Relaxed structures from a DFT study of a regular O atom near the interface of amorphous HfO2 on amorphous In2O3

They can include metastable forms and reference structures, such as a clean host or a free molecule. Learned potentials proposed many of the starting structures, and made any amorphous part.

A reaction's end (HHf40In52O158, charge +1), relaxed in HSE06:
251
Lattice="11 0 0 0 11 0 0 0 26.2338" pbc="T T T"
O 10.875 9.494 0.018
Hf 7.717 8.117 0.244
Hf 5.542 5.52 0.344
O 9.52 7.173 0.304
O 5.789 9.463 0.286
O 10.995 4.538 0.388
O 3.847 6.468 0.528
In 9.835 0.231 0.642
O 1.044 0.853 0.566
In 1.776 5.682 0.601
O 7.738 0.844 0.74
O 2.713 3.674 0.989
O 2.743 9.711 1.1
In 5.727 0.353 1.394
In 0.758 2.898 1.409
In 4.235 8.316 1.386
O 3.783 1.29 1.601
O 6.484 7.144 1.625
O 8.634 9.329 1.702
O 9.899 1.968 1.914
In 10.71 8.329 1.909
In 7.941 2.861 2.032
O 5.567 4.625 2.114
O 1.484 7.236 2.076
In 2.103 0.169 2.446
O 6.115 2.033 2.624
In 4.198 3.087 2.691
O 0.991 4.754 2.887
O 8.287 4.729 2.969
O 0.206 10.17 3.057
O 1.349 1.964 3.289
O 5.629 10.233 3.254
In 6.575 5.919 3.427
O 4.179 7.608 3.371
In 7.459 9.231 3.363
In 10.15 5.345 3.608
In 2.345 6.477 3.787
O 10.064 7.452 3.766
In 10.282 1.486 3.944
O 8.246 2.049 4.112
O 3.484 4.532 4.158
O 7.194 7.576 4.458
O 2.645 10.594 4.513
In 6.328 0.993 4.565
O 4.351 2.037 4.648
In 1.581 3.626 4.64
O 10.442 3.455 4.81
In 4.185 9.091 4.855
In 0.759 9.6 5.017
O 7.86 10.475 4.961
O 2.205 8.072 5.293
O 6.398 5.027 5.404
In 8.28 3.593 5.542
O 9.199 5.495 5.646
O 1.283 5.606 5.555
In 8.953 7.523 5.647
O 10.688 0.483 5.69
In 4.776 3.753 5.803
In 3.185 0.906 6.127
O 6.675 2.404 6.23
O 5.051 10.714 6.18
O 1.81 2.562 6.415
O 10.333 8.922 6.461
O 4.599 7.947 6.63
In 8.97 10.575 6.663
In 10.751 4.936 6.949
In 2.592 6.759 6.982
In 5.993 6.368 7.123
O 4.152 5.241 7.216
O 7.556 7.876 7.166
In 0.323 1.602 7.524
O 4.192 2.384 7.459
O 9.628 3.131 7.45
O 1.874 10.938 7.628
In 5.978 1.397 7.879
In 5.69 9.368 7.861
O 1.527 5.026 8.122
O 7.382 10.785 8.082
O 10.011 6.422 8.259
O 10.104 0.128 8.385
In 2.957 3.655 8.535
O 7.244 5.179 8.61
O 1.633 7.709 8.556
In 0.363 9.326 8.552
O 4.701 10.993 9.028
In 8.234 7.194 9.065
O 5.923 7.716 9.115
In 8.69 3.529 9.345
O 1.509 2.199 9.367
In 2.663 0.39 9.606
O 6.598 2.405 9.605
In 0.61 6.086 9.645
O 9.549 8.869 9.675
O 10.412 4.396 10.049
In 8.614 10.818 9.984
O 4.029 4.237 10.171
In 6.016 4.502 10.177
O 1.336 10.02 10.403
O 9.308 1.826 10.619
In 5.593 0.849 10.866
O 6.678 10.034 10.881
In 0.364 2.911 11.085
O 7.883 7.331 11.18
In 5.672 8.037 11.168
O 7.798 4.274 11.312
O 3.55 7.494 11.35
O 3.615 1.086 11.384
O 0.399 7.144 11.392
O 1.671 4.747 11.56
O 5.709 5.941 11.716
In 9.648 8.277 11.794
In 1.891 8.591 11.768
In 3.641 5.441 11.96
O 9.046 10.3 12.054
In 8.292 2.605 12.424
O 6.734 1.229 12.506
O 0.974 1.61 12.715
In 7.652 5.87 12.725
O 10.241 3.683 12.879
In 0.203 5.516 12.91
In 3.054 2.249 13.048
H 3.866 9.72 13.039
O 4.448 3.725 13.108
O 5.66 8.865 13.201
O 0.21 9.045 13.239
In 7.207 10.302 13.206
In 10.54 0.015 13.262
O 9.489 6.793 13.374
O 3.089 9.302 13.443
O 9.284 1.564 13.99
O 7.228 3.534 14.18
O 1.626 3.912 14.238
O 3.965 6.107 14.174
O 6.674 6.089 14.541
O 3.67 1.03 14.612
Hf 0.133 2.659 14.591
O 0.787 6.434 14.692
O 8.736 9.261 14.666
Hf 5.407 4.347 14.791
Hf 4.593 8.069 14.83
In 2.251 10.522 14.996
O 6.935 0.356 15.138
O 0.482 0.553 15.104
Hf 10.458 8.033 15.09
Hf 2.425 5.495 15.504
Hf 7.969 2.221 15.594
O 9.704 3.622 15.655
O 1.26 8.808 15.654
O 3.628 3.885 15.933
O 6.203 8.389 15.868
O 3.94 9.744 15.998
Hf 4.99 0.655 16.189
O 5.93 2.6 16.244
O 9.265 6.503 16.243
O 3.345 7.189 16.348
Hf 7.222 6.811 16.452
Hf 8.127 10.078 16.472
O 9.164 0.837 16.581
O 0.926 2.43 16.591
O 5.762 5.349 16.686
O 10.082 9.348 16.873
Hf 9.425 4.718 17.296
Hf 0.102 0.778 17.407
O 1.74 5.05 17.353
Hf 2.234 8.485 17.407
O 8.058 3.226 17.462
O 6.28 10.702 17.458
O 3.698 1.16 17.609
Hf 2.596 3.129 17.641
O 7.867 8.362 17.74
O 1.581 10.431 17.767
Hf 6.269 3.984 17.999
O 0.645 7.468 18.122
O 7.685 5.608 18.24
O 4.429 3.433 18.549
O 10.633 4.428 18.789
Hf 9.907 8.605 18.808
O 8.509 10.361 18.803
O 1.524 1.658 18.94
O 10.107 1.541 19.041
Hf 6.594 9.658 19.109
O 3.169 9.05 19.169
Hf 2.954 0.146 19.362
Hf 1.218 5.806 19.378
O 5.858 7.828 19.366
O 3.134 6.316 19.54
O 2.161 3.884 19.62
O 9.041 7.202 19.917
O 4.99 10.682 19.912
Hf 0.268 2.905 20.138
O 6.156 4.451 20.076
Hf 7.151 6.387 20.242
O 10.532 9.879 20.222
Hf 8.967 0.57 20.432
Hf 4.128 3.629 20.525
Hf 4.034 7.684 20.503
O 7.234 1.77 20.606
O 0.498 7.394 20.639
O 3.7 1.667 20.769
O 7.221 10.208 21.043
O 0.31 4.877 21.171
O 1.95 10.723 21.199
O 9.624 2.433 21.344
O 8.452 5.104 21.284
Hf 5.661 0.738 21.544
O 5.476 6.658 21.499
Hf 0.858 9.07 21.73
Hf 7.46 3.468 21.84
Hf 9.916 6.504 21.85
O 1.128 2.44 21.982
O 3.226 4.685 21.961
O 7.807 7.542 22.026
O 2.783 8.054 22.034
O 5.398 2.818 22.138
O 9.351 0.075 22.37
O 10.018 8.486 22.639
O 4.276 10.913 22.733
Hf 2.505 1.046 22.809
Hf 8.056 9.524 22.89
Hf 1.346 4.417 23.004
O 6.457 4.777 23.172
O 0.688 6.431 23.168
Hf 10.254 1.739 23.285
Hf 6.457 6.798 23.394
O 6.798 0.294 23.503
O 8.234 2.745 23.51
Hf 4.442 4.384 23.623
O 6.154 8.827 23.626
O 0.849 0.561 23.816
O 3.022 2.801 23.808
O 1.143 9.002 23.829
O 9.277 6.231 23.926
O 10.788 3.605 23.984
O 4.55 6.426 23.971
Hf 2.603 7.288 24.012
O 2.518 5.201 24.478
Hf 5.024 10.286 24.548
Hf 10.466 7.846 24.704
O 8.568 8.966 24.8
O 3.16 0.439 24.87
O 3.498 8.916 24.914
O 9.381 1.074 25.014
Hf 7.459 1.731 25.103
In 9.433 4.663 25.293
O 6.88 6.548 25.415
O 4.993 3.892 25.518
Hf 1.764 10.123 25.532
O 5.506 1.112 25.582
O 1.253 7.301 25.597
In 3.57 2.248 25.88
O 7.894 3.534 26.172
